Relaxed structures from a DFT study of gaseous SnH2(PMe3); name: dihydrido(trimethylphosphine)tin

They can include metastable forms and fragments. An ion may have rearranged or come apart. Learned potentials proposed many of the starting structures.

The neutral form of SnH2(PMe3) (3 C, 11 H, 1 P and 1 Sn atoms, singlet), relaxed in ωB97X-D3(BJ):
16
pbc="F F F"
Sn 2.517 -0.208 1.126
H 1.539 -0.675 2.53
H 2.396 -1.826 0.407
C 0.27 0.287 -1.778
P 0.203 0.101 0.028
C -0.971 -1.256 0.292
C -0.687 1.579 0.596
H 0.891 1.159 -2.029
H -0.734 0.416 -2.21
H 0.741 -0.607 -2.211
H -1.123 -1.383 1.374
H -1.936 -1.063 -0.202
H -0.53 -2.184 -0.099
H -0.081 2.471 0.383
H -1.667 1.676 0.106
H -0.829 1.512 1.685

The cation of SnH2(PMe3) (3 C, 11 H, 1 P and 1 Sn atoms, charge +1, doublet), relaxed in ωB97X-D3(BJ):
16
pbc="F F F"
Sn -1.734 -1.475 -1.167
H -1.177 -3.042 -0.801
H -1.556 -1.016 -2.797
C -0.516 1.749 -0.221
P -0.096 0.017 0.035
C 1.592 -0.236 -0.546
C -0.127 -0.313 1.805
H -0.488 1.985 -1.295
H 0.206 2.389 0.308
H -1.527 1.95 0.163
H 1.893 -1.28 -0.378
H 2.276 0.431 0.001
H 1.654 -0.014 -1.622
H 0.143 -1.363 1.994
H -1.135 -0.127 2.203
H 0.591 0.343 2.319

The anion of SnH2(PMe3) (3 C, 11 H, 1 P and 1 Sn atoms, charge -1, doublet), relaxed in ωB97X-D3(BJ):
16
pbc="F F F"
Sn 2.761 -1.984 1.026
H 1.014 -2.253 1.36
H 2.387 -1.509 -0.667
C -1.032 0.55 1.388
P -1.147 1.005 -0.39
C -1.085 -0.672 -1.141
C 0.588 1.538 -0.683
H -0.886 1.461 1.99
H -0.201 -0.15 1.573
H -1.975 0.079 1.707
H -0.999 -0.58 -2.235
H -0.232 -1.255 -0.759
H -2.022 -1.207 -0.917
H 0.779 2.478 -0.141
H 1.31 0.772 -0.353
H 0.737 1.728 -1.757

The neutral form of SnH(PMe3) (3 C, 10 H, 1 P and 1 Sn atoms, doublet), relaxed in ωB97X-D3(BJ):
15
pbc="F F F"
Sn -0.164 -1.727 2.374
H 1.422 -0.948 2.6
C 0.02 1.53 0.595
P -0.115 -0.254 0.271
C -1.584 -0.396 -0.789
C 1.272 -0.584 -0.858
H 0.061 2.109 -0.341
H 0.93 1.712 1.184
H -0.845 1.855 1.191
H -1.696 -1.441 -1.113
H -2.477 -0.121 -0.207
H -1.511 0.255 -1.673
H 1.218 -1.627 -1.201
H 2.213 -0.454 -0.305
H 1.255 0.092 -1.727

The cation of SnH(PMe3) (3 C, 10 H, 1 P and 1 Sn atoms, charge +1, singlet), relaxed in ωB97X-D3(BJ):
15
pbc="F F F"
Sn -0.858 -1.711 2.179
H -0.926 -2.848 0.839
C 0.281 1.6 0.877
P -0.075 -0.075 0.304
C -1.335 0.063 -0.984
C 1.426 -0.693 -0.49
H 0.604 2.23 0.035
H 1.078 1.574 1.634
H -0.62 2.039 1.33
H -1.541 -0.93 -1.409
H -2.265 0.475 -0.565
H -0.979 0.733 -1.782
H 1.238 -1.69 -0.912
H 2.244 -0.76 0.242
H 1.729 -0.008 -1.297

The anion of SnH(PMe3) (3 C, 10 H, 1 P and 1 Sn atoms, charge -1, singlet), relaxed in ωB97X-D3(BJ):
15
pbc="F F F"
Sn -0.215 -1.76 2.36
H 1.396 -1.01 2.666
C 0.029 1.532 0.551
P -0.096 -0.294 0.342
C -1.568 -0.422 -0.742
C 1.262 -0.536 -0.877
H 0.096 2.072 -0.41
H 0.922 1.74 1.159
H -0.848 1.872 1.12
H -1.675 -1.466 -1.071
H -2.46 -0.148 -0.161
H -1.485 0.236 -1.623
H 1.203 -1.566 -1.256
H 2.217 -0.432 -0.341
H 1.223 0.183 -1.715
